Relaxed structures from a DFT study of Mg on Mo's site in free-standing monolayer 2H-MoS2

They can include metastable forms and reference structures, such as a clean host or a free molecule. Learned potentials proposed many of the starting structures, and made any amorphous part.

A slab (MgMo35S72, charge +2), relaxed in r2SCAN+rVV10:
108
Lattice="19.0338 0 0 -9.5169 16.4837 0 0 0 19" pbc="T T F"
S 6.347 1.837 7.938
S 9.515 1.836 7.939
S 12.683 1.837 7.941
S -0.003 1.974 7.926
S -1.606 4.641 7.938
S 1.6 4.641 7.936
S 4.765 4.576 7.937
S 7.932 4.579 7.939
S 11.097 4.578 7.941
S 14.263 4.576 7.94
S -3.182 7.338 7.938
S -0.002 7.349 7.935
S 3.177 7.338 7.938
S 6.348 7.322 7.938
S 9.514 7.321 7.94
S 12.681 7.321 7.938
S -4.753 10.059 7.938
S -1.586 10.073 7.937
S 1.581 10.074 7.938
S 4.748 10.06 7.94
S 7.933 10.064 7.94
S 11.095 10.064 7.94
S -6.299 12.772 7.938
S -3.153 12.807 7.936
S -0.002 12.816 7.939
S 3.149 12.807 7.938
S 6.294 12.773 7.941
S -7.807 15.492 7.926
S -4.696 15.548 7.937
S 4.691 15.548 7.941
S 7.802 15.494 7.929
S -1.572 15.565 7.939
S 1.569 15.565 7.941
S 3.152 1.819 7.956
S 15.876 1.819 7.958
S 9.513 12.839 7.958
Mo 6.37 0.005 9.498
Mo 9.514 0.004 9.5
Mo 12.659 0.005 9.502
Mo 4.755 2.745 9.498
Mo 7.932 2.748 9.498
Mo 11.097 2.748 9.5
Mo 14.274 2.745 9.501
Mo -1.584 2.837 9.5
Mo 1.579 2.837 9.498
Mo -0.002 5.531 9.498
Mo 3.19 5.513 9.497
Mo 6.346 5.494 9.498
Mo 9.514 5.493 9.499
Mo 12.682 5.494 9.499
Mo 15.839 5.513 9.499
Mo -1.59 8.249 9.498
Mo 1.585 8.249 9.498
Mo 4.761 8.237 9.498
Mo 7.929 8.236 9.499
Mo 11.1 8.235 9.499
Mo 14.268 8.237 9.499
Mo -3.167 10.981 9.499
Mo -0.002 10.987 9.499
Mo 3.162 10.981 9.5
Mo 6.335 10.96 9.501
Mo 9.514 10.989 9.5
Mo 12.694 10.96 9.499
Mo -7.851 13.693 9.5
Mo -4.727 13.715 9.499
Mo -1.58 13.731 9.499
Mo 1.575 13.731 9.501
Mo 4.722 13.715 9.503
Mo 7.846 13.693 9.503
Mo -6.27 16.431 9.499
Mo 6.265 16.432 9.502
Mg 9.514 16.482 9.496
S 3.153 1.82 11.041
S 15.876 1.82 11.044
S 9.515 12.838 11.044
S 6.346 1.838 11.058
S 9.514 1.836 11.06
S 12.682 1.838 11.061
S -0.002 1.973 11.072
S -1.605 4.642 11.061
S 1.601 4.642 11.059
S 4.765 4.576 11.057
S 7.931 4.579 11.057
S 11.097 4.579 11.058
S 14.264 4.577 11.06
S -3.181 7.338 11.059
S -0.002 7.349 11.061
S 3.177 7.337 11.058
S 6.347 7.32 11.059
S 9.514 7.32 11.058
S 12.681 7.321 11.059
S -4.752 10.058 11.059
S -1.586 10.073 11.059
S 1.58 10.072 11.06
S 4.747 10.057 11.06
S 7.933 10.063 11.06
S 11.096 10.063 11.06
S -6.299 12.772 11.061
S -3.154 12.806 11.062
S -0.003 12.815 11.061
S 3.148 12.806 11.065
S 6.294 12.771 11.064
S -7.807 15.494 11.072
S -4.696 15.548 11.06
S 4.692 15.548 11.064
S 7.805 15.495 11.074
S -1.574 15.565 11.06
S 1.567 15.565 11.062

A slab (MgMo35S72, net moment 2 μB), relaxed in r2SCAN+rVV10:
108
Lattice="19.0338 0 0 -9.5169 16.4837 0 0 0 19" pbc="T T F"
S 6.349 1.834 7.943
S 9.52 1.833 7.944
S 12.691 1.834 7.945
S 0.003 1.972 7.931
S -1.598 4.64 7.941
S 1.602 4.641 7.939
S 4.765 4.577 7.943
S 7.935 4.578 7.944
S 11.104 4.578 7.945
S 14.274 4.576 7.945
S -3.175 7.34 7.942
S 3.179 7.34 7.941
S 6.35 7.323 7.944
S 9.519 7.323 7.945
S 12.689 7.323 7.945
S 0.002 7.352 7.939
S -4.746 10.061 7.942
S -1.58 10.074 7.941
S 1.584 10.075 7.941
S 4.749 10.061 7.941
S 7.935 10.069 7.944
S 11.103 10.068 7.944
S -6.296 12.776 7.941
S -3.147 12.806 7.94
S 0.002 12.815 7.942
S 3.151 12.806 7.94
S 6.299 12.776 7.941
S -7.807 15.496 7.931
S -4.696 15.547 7.941
S 4.699 15.547 7.942
S 7.809 15.494 7.933
S -1.569 15.563 7.942
S 1.573 15.563 7.942
S 3.156 1.819 7.96
S 15.884 1.818 7.963
S 9.519 12.84 7.962
Mo 9.519 0 9.502
Mo 12.662 -0.002 9.502
Mo 4.76 2.746 9.5
Mo 7.935 2.747 9.5
Mo 11.105 2.747 9.502
Mo 14.28 2.744 9.502
Mo -1.577 2.833 9.5
Mo 1.584 2.834 9.499
Mo -3.184 5.518 9.501
Mo 0.002 5.537 9.5
Mo 3.189 5.519 9.5
Mo 6.349 5.493 9.5
Mo 9.519 5.493 9.501
Mo 12.69 5.493 9.502
Mo -4.757 8.24 9.502
Mo 4.761 8.24 9.5
Mo 7.934 8.238 9.501
Mo 11.105 8.238 9.501
Mo -1.585 8.252 9.501
Mo 1.589 8.252 9.501
Mo -6.328 10.963 9.501
Mo -3.16 10.981 9.502
Mo 0.002 10.988 9.502
Mo 3.164 10.981 9.501
Mo 6.332 10.962 9.501
Mo 9.519 10.989 9.501
Mo -7.852 13.696 9.501
Mo -4.719 13.713 9.501
Mo -1.574 13.73 9.502
Mo 1.578 13.729 9.502
Mo 4.722 13.713 9.502
Mo 7.855 13.695 9.501
Mo -6.27 16.435 9.5
Mo 6.274 16.432 9.502
Mg -9.515 16.482 9.498
Mo -3.141 16.482 9.501
S 3.157 1.819 11.039
S 15.885 1.818 11.04
S 9.52 12.84 11.04
S 6.348 1.834 11.057
S 9.519 1.834 11.058
S 12.691 1.834 11.059
S 0.003 1.971 11.068
S -1.597 4.64 11.061
S 1.602 4.64 11.06
S 4.765 4.577 11.057
S 7.934 4.578 11.057
S 11.104 4.578 11.058
S 14.274 4.576 11.058
S -3.174 7.339 11.061
S 3.179 7.339 11.06
S 6.35 7.323 11.057
S 9.519 7.323 11.057
S 12.689 7.323 11.058
S 0.002 7.351 11.063
S -4.746 10.061 11.061
S -1.58 10.074 11.062
S 1.584 10.074 11.061
S 4.75 10.06 11.061
S 7.935 10.068 11.058
S 11.102 10.068 11.058
S -6.296 12.777 11.061
S -3.147 12.806 11.063
S 0.002 12.815 11.062
S 3.151 12.805 11.064
S 6.299 12.775 11.062
S -7.807 15.497 11.069
S -4.696 15.548 11.06
S 4.699 15.547 11.062
S 7.811 15.495 11.069
S -1.57 15.563 11.061
S 1.573 15.563 11.061

A slab (MgMo35S72), relaxed in r2SCAN+rVV10:
108
Lattice="19.0338 0 0 -9.5169 16.4837 0 0 0 19" pbc="T T F"
S 3.17 1.841 7.947
S 6.356 1.833 7.939
S 9.523 1.833 7.942
S 12.701 1.833 7.943
S -0.014 1.991 7.927
S 1.604 4.631 7.945
S 4.769 4.58 7.943
S 7.938 4.579 7.941
S 11.109 4.576 7.943
S 14.281 4.569 7.942
S -1.594 4.665 7.93
S -3.177 7.346 7.94
S 3.178 7.341 7.937
S 6.351 7.324 7.941
S 9.521 7.321 7.941
S 12.691 7.321 7.942
S 0.003 7.359 7.936
S -4.752 10.069 7.939
S -1.586 10.081 7.938
S 1.581 10.077 7.938
S 4.749 10.061 7.938
S 7.936 10.066 7.944
S 11.107 10.065 7.94
S -6.319 12.791 7.945
S -3.161 12.815 7.936
S -0.006 12.818 7.938
S 3.145 12.802 7.937
S 6.306 12.778 7.945
S 9.507 12.822 7.95
S -7.854 15.523 7.942
S 4.679 15.532 7.931
S 7.782 15.497 7.926
S -4.721 15.562 7.945
S -1.579 15.565 7.938
S 1.566 15.563 7.94
S 15.916 1.799 7.978
Mo 6.369 0.003 9.498
Mo 9.513 0 9.498
Mg 19.005 0.017 9.5
Mo 4.769 2.744 9.498
Mo 7.938 2.749 9.498
Mo 11.111 2.745 9.498
Mo 14.293 2.738 9.499
Mo 1.624 2.811 9.499
Mo -1.539 2.875 9.5
Mo -3.183 5.522 9.499
Mo 0 5.545 9.498
Mo 3.188 5.522 9.498
Mo 6.353 5.495 9.498
Mo 9.523 5.492 9.498
Mo 12.696 5.49 9.498
Mo -4.76 8.246 9.498
Mo 4.761 8.241 9.498
Mo 7.935 8.236 9.498
Mo 11.105 8.236 9.498
Mo -1.586 8.259 9.498
Mo 1.589 8.255 9.498
Mo -3.168 10.99 9.498
Mo -0.003 10.991 9.498
Mo 3.162 10.98 9.499
Mo 6.329 10.962 9.499
Mo 9.526 10.984 9.499
Mo 12.698 10.967 9.499
Mo -7.89 13.722 9.5
Mo -4.733 13.722 9.499
Mo -1.584 13.733 9.498
Mo 1.571 13.728 9.499
Mo 4.715 13.711 9.499
Mo 7.888 13.671 9.5
Mo 6.255 16.381 9.5
Mo -6.313 16.463 9.499
Mo 3.144 16.48 9.499
S 15.916 1.799 11.021
S 9.507 12.822 11.05
S 3.171 1.841 11.051
S 6.356 1.834 11.057
S 9.522 1.833 11.054
S 12.701 1.833 11.055
S -0.014 1.992 11.072
S 1.604 4.632 11.052
S 4.769 4.581 11.053
S 7.938 4.579 11.055
S 11.109 4.576 11.054
S 14.281 4.569 11.055
S -1.594 4.666 11.068
S -3.177 7.347 11.056
S 3.178 7.341 11.059
S 6.35 7.323 11.055
S 9.521 7.321 11.055
S 12.691 7.321 11.055
S 0.003 7.359 11.06
S -4.751 10.069 11.058
S -1.586 10.081 11.058
S 1.581 10.076 11.058
S 4.748 10.061 11.059
S 7.936 10.065 11.053
S 11.107 10.064 11.058
S -6.318 12.79 11.053
S -3.161 12.815 11.06
S -0.007 12.817 11.058
S 3.145 12.802 11.061
S 6.306 12.778 11.054
S -7.852 15.522 11.058
S 4.679 15.532 11.068
S 7.782 15.497 11.074
S -4.72 15.562 11.052
S -1.579 15.565 11.058
S 1.566 15.563 11.057

A slab (MgMo35S72, net moment 4 μB), relaxed in r2SCAN+rVV10:
108
Lattice="19.0338 0 0 -9.5169 16.4837 0 0 0 19" pbc="T T F"
S 6.342 1.829 7.948
S 9.515 1.83 7.948
S 12.688 1.828 7.948
S -0.002 1.946 7.925
S -1.595 4.629 7.938
S 1.591 4.63 7.938
S 4.755 4.577 7.948
S 7.928 4.577 7.949
S 11.101 4.577 7.949
S 14.274 4.577 7.948
S -3.176 7.338 7.944
S -0.002 7.348 7.943
S 3.171 7.338 7.944
S 6.343 7.324 7.948
S 9.515 7.325 7.949
S 12.687 7.324 7.948
S -4.75 10.064 7.944
S -1.584 10.074 7.942
S 1.579 10.074 7.942
S 4.745 10.064 7.944
S 7.928 10.072 7.948
S 11.102 10.072 7.948
S -6.305 12.787 7.939
S -3.154 12.807 7.944
S -0.003 12.813 7.942
S 3.149 12.807 7.943
S 6.301 12.786 7.939
S -7.833 15.508 7.926
S -4.712 15.546 7.938
S 4.707 15.546 7.939
S 7.827 15.507 7.925
S -1.576 15.56 7.944
S 1.571 15.56 7.944
S 3.152 1.819 7.965
S 15.878 1.819 7.965
S 9.515 12.84 7.965
Mg 19.031 -0.001 9.498
Mo 4.757 2.746 9.501
Mo 7.928 2.744 9.501
Mo 11.102 2.744 9.501
Mo 14.273 2.745 9.501
Mo -1.59 2.825 9.5
Mo 1.586 2.826 9.5
Mo -3.179 5.517 9.501
Mo -0.002 5.53 9.5
Mo 3.175 5.517 9.501
Mo 6.341 5.493 9.501
Mo 9.515 5.493 9.501
Mo 12.688 5.493 9.501
Mo -4.759 8.241 9.501
Mo 4.754 8.241 9.501
Mo 7.928 8.241 9.501
Mo 11.102 8.241 9.501
Mo -1.588 8.252 9.501
Mo 1.584 8.252 9.501
Mo -6.329 10.971 9.501
Mo -3.164 10.981 9.501
Mo -0.003 10.987 9.501
Mo 3.159 10.981 9.501
Mo 6.324 10.971 9.501
Mo 9.515 10.987 9.501
Mo -7.864 13.693 9.501
Mo -4.728 13.716 9.501
Mo -1.578 13.728 9.501
Mo 1.573 13.728 9.501
Mo 4.723 13.715 9.501
Mo 7.86 13.693 9.501
Mo -6.276 16.443 9.501
Mo 6.272 16.443 9.501
Mo -3.151 16.474 9.501
Mo -0.002 16.48 9.501
Mo 3.147 16.474 9.501
S 3.152 1.82 11.036
S 15.878 1.819 11.036
S 9.514 12.84 11.037
S 6.342 1.829 11.054
S 9.515 1.83 11.053
S 12.688 1.828 11.054
S -0.002 1.944 11.074
S -1.595 4.629 11.063
S 1.591 4.629 11.063
S 4.755 4.577 11.054
S 7.928 4.577 11.053
S 11.101 4.577 11.053
S 14.274 4.577 11.054
S -3.175 7.338 11.057
S -0.002 7.348 11.058
S 3.171 7.338 11.057
S 6.343 7.324 11.053
S 9.515 7.324 11.053
S 12.687 7.324 11.054
S -4.749 10.064 11.058
S -1.584 10.074 11.059
S 1.579 10.074 11.059
S 4.745 10.064 11.058
S 7.928 10.072 11.054
S 11.101 10.072 11.054
S -6.305 12.787 11.064
S -3.154 12.807 11.058
S -0.002 12.813 11.059
S 3.149 12.807 11.058
S 6.3 12.786 11.063
S -7.833 15.509 11.075
S -4.712 15.546 11.064
S 4.707 15.546 11.063
S 7.828 15.508 11.075
S -1.576 15.56 11.058
S 1.571 15.56 11.057

A slab (MgMo35S72, charge +1, net moment 1 μB), relaxed in r2SCAN+rVV10:
108
Lattice="19.0338 0 0 -9.5169 16.4837 0 0 0 19" pbc="T T F"
S 3.178 1.833 7.949
S 6.356 1.838 7.94
S 9.521 1.837 7.941
S 12.692 1.838 7.943
S -0.002 1.958 7.928
S -1.597 4.639 7.938
S 1.605 4.629 7.941
S 4.771 4.585 7.939
S 7.939 4.583 7.94
S 11.105 4.58 7.942
S 14.273 4.577 7.94
S -3.176 7.338 7.94
S 0.002 7.348 7.936
S 3.178 7.339 7.938
S 6.352 7.326 7.94
S 9.52 7.326 7.941
S 12.688 7.325 7.941
S -4.749 10.063 7.94
S -1.583 10.075 7.938
S 1.582 10.073 7.939
S 4.748 10.059 7.939
S 7.939 10.072 7.942
S 11.1 10.072 7.94
S -6.296 12.78 7.937
S -3.151 12.81 7.936
S -0.002 12.817 7.939
S 3.146 12.806 7.938
S 6.288 12.77 7.936
S -7.821 15.5 7.928
S 4.687 15.544 7.937
S 7.785 15.483 7.926
S -4.705 15.558 7.941
S -1.571 15.566 7.938
S 1.569 15.565 7.94
S 15.885 1.809 7.961
S 9.51 12.854 7.962
Mo 6.375 0.004 9.498
Mo 9.517 0.004 9.499
Mo 12.66 0.002 9.501
Mo 11.105 2.75 9.5
Mo 14.284 2.748 9.5
Mo -1.56 2.833 9.499
Mo 1.603 2.811 9.498
Mo 4.769 2.753 9.498
Mo 7.938 2.753 9.498
Mo 0.002 5.532 9.498
Mo 3.192 5.518 9.498
Mo 6.354 5.498 9.498
Mo 9.521 5.497 9.499
Mo 12.69 5.495 9.499
Mo 15.847 5.512 9.499
Mo 1.588 8.249 9.498
Mo 4.762 8.239 9.498
Mo 7.934 8.242 9.498
Mo 11.104 8.242 9.499
Mo 14.274 8.24 9.499
Mo -1.585 8.251 9.498
Mo -3.163 10.984 9.498
Mo 0 10.988 9.499
Mo 3.162 10.98 9.499
Mo 6.332 10.962 9.499
Mo 9.521 10.996 9.499
Mo 12.698 10.967 9.499
Mo -7.84 13.714 9.499
Mo -4.725 13.719 9.498
Mo -1.578 13.733 9.499
Mo 1.574 13.731 9.5
Mo 4.719 13.713 9.5
Mo 7.833 13.688 9.501
Mo 6.256 16.426 9.499
Mo -6.279 16.467 9.499
Mg 9.511 16.478 9.498
S 3.178 1.833 11.047
S 15.886 1.81 11.037
S 9.511 12.853 11.037
S 6.356 1.838 11.056
S 9.52 1.838 11.057
S 12.691 1.839 11.057
S -0.002 1.958 11.069
S -1.596 4.639 11.06
S 1.605 4.629 11.055
S 4.771 4.585 11.057
S 7.938 4.583 11.056
S 11.104 4.581 11.056
S 14.273 4.578 11.059
S -3.176 7.338 11.057
S 0.002 7.348 11.061
S 3.179 7.338 11.059
S 6.352 7.325 11.057
S 9.52 7.326 11.056
S 12.688 7.325 11.057
S -4.749 10.063 11.057
S -1.583 10.074 11.059
S 1.582 10.072 11.059
S 4.748 10.058 11.059
S 7.939 10.071 11.056
S 11.1 10.072 11.058
S -6.296 12.78 11.06
S -3.152 12.81 11.061
S -0.003 12.816 11.059
S 3.146 12.805 11.062
S 6.288 12.768 11.064
S -7.819 15.5 11.069
S 4.688 15.545 11.063
S 7.787 15.483 11.074
S -4.705 15.558 11.055
S -1.572 15.566 11.06
S 1.568 15.565 11.06

A slab (MgMo35S72, charge +1, net moment 1 μB), relaxed in HSE06:
108
Lattice="18.902 0 0 -9.451 16.3696 0 0 0 19" pbc="T T F"
S -0.004 1.958 7.935
S -1.586 4.612 7.946
S 1.594 4.6 7.949
S 0.001 7.298 7.947
S 3.155 7.288 7.949
S -1.574 10.004 7.949
S 1.568 10.002 7.949
S 4.712 9.987 7.95
S -6.249 12.69 7.946
S -3.13 12.721 7.948
S -0.005 12.726 7.949
S 3.118 12.713 7.948
S 6.235 12.676 7.943
S -7.755 15.386 7.934
S -4.67 15.449 7.95
S 4.644 15.431 7.943
S 7.714 15.366 7.936
S -1.562 15.458 7.949
S 1.554 15.457 7.95
S 3.158 1.822 7.961
S 6.313 1.825 7.951
S 9.454 1.824 7.952
S 12.602 1.825 7.953
S 15.777 1.794 7.974
S 11.026 4.549 7.953
S 14.173 4.544 7.95
S 4.738 4.555 7.951
S 7.883 4.551 7.952
S -3.156 7.287 7.951
S 6.307 7.275 7.952
S 9.453 7.275 7.953
S 12.598 7.274 7.952
S -4.718 9.993 7.951
S 7.882 10.001 7.953
S 11.022 10.002 7.951
S 9.443 12.767 7.975
Mo 6.331 0.002 9.501
Mo 9.449 0.003 9.502
Mo 12.569 -0.001 9.502
Mo 4.738 2.736 9.501
Mo 7.884 2.734 9.502
Mo 11.027 2.73 9.502
Mo 14.182 2.729 9.501
Mo -1.547 2.824 9.501
Mo 1.598 2.799 9.5
Mo 0.001 5.494 9.501
Mo 3.168 5.481 9.501
Mo 6.31 5.46 9.502
Mo 9.454 5.458 9.502
Mo 12.602 5.457 9.502
Mo 15.738 5.474 9.501
Mo -1.576 8.194 9.502
Mo 1.576 8.192 9.502
Mo 4.727 8.181 9.502
Mo 7.878 8.185 9.502
Mo 11.026 8.185 9.502
Mo 14.173 8.183 9.502
Mo -3.142 10.907 9.502
Mo -0.003 10.911 9.502
Mo 3.137 10.902 9.502
Mo 6.284 10.886 9.502
Mo 9.454 10.918 9.502
Mo 12.61 10.892 9.502
Mo -7.777 13.617 9.501
Mo -4.692 13.623 9.501
Mo -1.568 13.638 9.502
Mo 1.559 13.635 9.502
Mo 4.679 13.615 9.502
Mo 7.764 13.585 9.502
Mo 6.196 16.303 9.501
Mo -6.227 16.354 9.501
Mg 9.45 16.368 9.498
S 3.158 1.822 11.04
S 15.777 1.794 11.028
S 9.443 12.767 11.028
S 6.313 1.825 11.051
S 9.454 1.824 11.052
S 12.603 1.825 11.05
S -0.004 1.956 11.065
S 11.027 4.549 11.051
S 14.173 4.544 11.053
S -1.585 4.611 11.057
S 1.594 4.599 11.052
S 4.737 4.554 11.051
S 7.883 4.551 11.052
S -3.155 7.287 11.052
S 0.001 7.298 11.055
S 3.155 7.287 11.054
S 6.307 7.275 11.052
S 9.453 7.275 11.051
S 12.599 7.274 11.052
S -4.718 9.993 11.052
S -1.574 10.004 11.054
S 1.568 10.002 11.054
S 4.712 9.987 11.054
S 7.882 10.001 11.051
S 11.022 10.002 11.053
S -6.249 12.691 11.057
S -3.13 12.721 11.056
S -0.005 12.726 11.054
S 3.118 12.713 11.056
S 6.235 12.676 11.061
S -7.757 15.387 11.066
S -4.671 15.449 11.053
S 4.645 15.431 11.06
S 7.716 15.367 11.065
S -1.562 15.458 11.054
S 1.554 15.457 11.054

A slab (MgMo35S72, net moment 2 μB), relaxed in HSE06:
108
Lattice="18.902 0 0 -9.451 16.3696 0 0 0 19" pbc="T T F"
S 0.004 1.978 7.94
S -1.584 4.62 7.945
S 1.594 4.618 7.943
S -3.155 7.292 7.949
S 0 7.307 7.946
S 3.155 7.294 7.947
S -4.718 9.995 7.948
S -1.575 10.009 7.947
S 1.568 10.007 7.947
S 4.711 9.99 7.947
S -6.263 12.696 7.948
S -3.134 12.722 7.947
S -0.005 12.728 7.947
S 3.122 12.715 7.945
S 6.248 12.68 7.943
S -7.766 15.396 7.927
S -4.676 15.445 7.948
S 4.657 15.43 7.944
S 7.74 15.377 7.94
S -1.565 15.458 7.948
S 1.558 15.456 7.948
S 3.143 1.811 7.968
S 6.306 1.823 7.952
S 9.454 1.821 7.951
S 12.607 1.821 7.95
S 15.79 1.796 7.975
S 7.88 4.547 7.951
S 11.029 4.545 7.951
S 14.178 4.54 7.95
S 4.732 4.552 7.951
S 6.304 7.273 7.951
S 9.453 7.271 7.951
S 12.601 7.271 7.951
S 7.875 9.995 7.951
S 11.025 9.997 7.951
S 9.454 12.741 7.968
Mo 6.325 -0.001 9.5
Mo 9.449 0.001 9.499
Mo 4.73 2.733 9.5
Mo 7.881 2.73 9.499
Mo 11.03 2.727 9.499
Mo 14.186 2.722 9.499
Mo -1.546 2.834 9.499
Mo 1.589 2.828 9.5
Mo -3.162 5.481 9.499
Mo 0.003 5.507 9.5
Mo 3.166 5.489 9.5
Mo 6.306 5.457 9.5
Mo 9.454 5.454 9.499
Mo 12.604 5.453 9.499
Mo -4.728 8.185 9.499
Mo -1.576 8.2 9.499
Mo 1.575 8.199 9.5
Mo 4.725 8.185 9.5
Mo 7.878 8.18 9.499
Mo 11.027 8.179 9.499
Mo -6.288 10.892 9.499
Mo -3.144 10.909 9.499
Mo -0.004 10.915 9.499
Mo 3.138 10.905 9.499
Mo 6.28 10.883 9.499
Mo 9.449 10.906 9.499
Mo -7.812 13.598 9.5
Mo -4.697 13.624 9.5
Mo -1.569 13.638 9.499
Mo 1.561 13.634 9.499
Mo 4.683 13.613 9.499
Mo 7.796 13.579 9.499
Mo -6.232 16.336 9.5
Mo 6.223 16.292 9.499
Mg -9.441 16.363 9.5
Mo 3.123 16.367 9.499
S 3.143 1.811 11.031
S 6.306 1.823 11.048
S 9.455 1.821 11.048
S 12.607 1.821 11.047
S 15.79 1.796 11.023
S 7.881 4.547 11.048
S 11.029 4.545 11.047
S 14.178 4.54 11.048
S 4.732 4.552 11.048
S -3.156 7.292 11.05
S 6.304 7.273 11.048
S 9.453 7.271 11.048
S 12.601 7.271 11.048
S 7.875 9.995 11.048
S 11.025 9.997 11.047
S 9.454 12.741 11.031
S 1.558 15.456 11.05
S 0.003 1.978 11.06
S -1.584 4.62 11.054
S 1.593 4.618 11.057
S 0 7.307 11.054
S 3.155 7.294 11.052
S -4.718 9.995 11.051
S -1.575 10.009 11.052
S 1.568 10.008 11.052
S 4.711 9.99 11.052
S -6.263 12.696 11.052
S -3.134 12.722 11.052
S -0.004 12.729 11.052
S 3.122 12.715 11.053
S 6.248 12.68 11.056
S -7.765 15.396 11.073
S -4.676 15.445 11.052
S 4.657 15.431 11.053
S 7.739 15.377 11.06
S -1.564 15.458 11.051

A slab (MgMo35S72), relaxed in HSE06:
108
Lattice="18.902 0 0 -9.451 16.3696 0 0 0 19" pbc="T T F"
S -0.015 1.993 7.933
S -1.583 4.639 7.938
S 0.003 7.31 7.947
S 3.156 7.29 7.949
S -1.576 10.012 7.949
S 1.569 10.006 7.949
S 4.715 9.99 7.949
S -3.14 12.726 7.948
S -0.008 12.728 7.949
S 3.121 12.711 7.947
S 4.64 15.42 7.938
S 7.716 15.384 7.932
S 3.149 1.829 7.958
S 6.313 1.82 7.951
S 9.456 1.82 7.953
S 12.612 1.819 7.953
S 15.808 1.786 7.99
S 4.736 4.548 7.955
S 7.883 4.547 7.953
S 11.032 4.544 7.954
S 14.182 4.537 7.953
S 1.594 4.602 7.954
S -3.156 7.297 7.951
S 6.306 7.272 7.953
S 9.455 7.269 7.953
S 12.603 7.27 7.953
S -4.719 9.999 7.95
S 7.88 9.993 7.955
S 11.031 9.992 7.951
S -6.274 12.7 7.955
S 6.261 12.687 7.954
S 9.44 12.728 7.958
S -7.788 15.409 7.954
S -4.685 15.453 7.955
S -1.568 15.457 7.95
S 1.553 15.454 7.951
Mo 6.325 0.003 9.502
Mo 9.446 -0.001 9.501
Mg 18.872 0.017 9.5
Mo 4.738 2.724 9.502
Mo 7.883 2.73 9.502
Mo 11.034 2.725 9.501
Mo 14.192 2.719 9.5
Mo 1.616 2.796 9.501
Mo -1.529 2.866 9.5
Mo -3.161 5.485 9.501
Mo 0 5.51 9.501
Mo 3.165 5.484 9.501
Mo 6.31 5.456 9.502
Mo 9.457 5.452 9.502
Mo 12.608 5.451 9.501
Mo -4.727 8.189 9.501
Mo -1.576 8.203 9.501
Mo 1.578 8.199 9.501
Mo 4.728 8.183 9.501
Mo 7.88 8.177 9.502
Mo 11.028 8.177 9.502
Mo -3.146 10.913 9.501
Mo -0.004 10.915 9.501
Mo 3.139 10.903 9.501
Mo 6.284 10.885 9.501
Mo 9.461 10.904 9.502
Mo 12.61 10.89 9.502
Mo -7.837 13.623 9.502
Mo -4.7 13.626 9.502
Mo -1.574 13.637 9.502
Mo 1.559 13.632 9.501
Mo 4.679 13.614 9.5
Mo 7.835 13.571 9.501
Mo -6.265 16.346 9.502
Mo 6.203 16.261 9.499
Mo 3.12 16.364 9.501
S 3.148 1.83 11.045
S 9.457 1.82 11.049
S 12.613 1.819 11.049
S 15.808 1.785 11.011
S 4.736 4.548 11.048
S 11.032 4.543 11.049
S 14.182 4.536 11.049
S 1.593 4.601 11.047
S 12.603 7.269 11.049
S 7.88 9.993 11.047
S -6.274 12.7 11.049
S 6.261 12.688 11.047
S 9.439 12.728 11.044
S -7.79 15.41 11.05
S -4.685 15.453 11.049
S 6.313 1.82 11.053
S -0.016 1.993 11.068
S 7.883 4.547 11.05
S -1.583 4.639 11.063
S -3.156 7.296 11.051
S 0.003 7.31 11.055
S 3.156 7.29 11.054
S 6.306 7.272 11.05
S 9.455 7.268 11.05
S -4.719 9.999 11.053
S -1.576 10.011 11.053
S 1.569 10.006 11.053
S 4.715 9.99 11.054
S 11.03 9.992 11.053
S -3.14 12.725 11.055
S -0.007 12.728 11.053
S 3.121 12.711 11.055
S 4.641 15.421 11.063
S 7.716 15.385 11.067
S -1.568 15.456 11.053
S 1.554 15.454 11.051
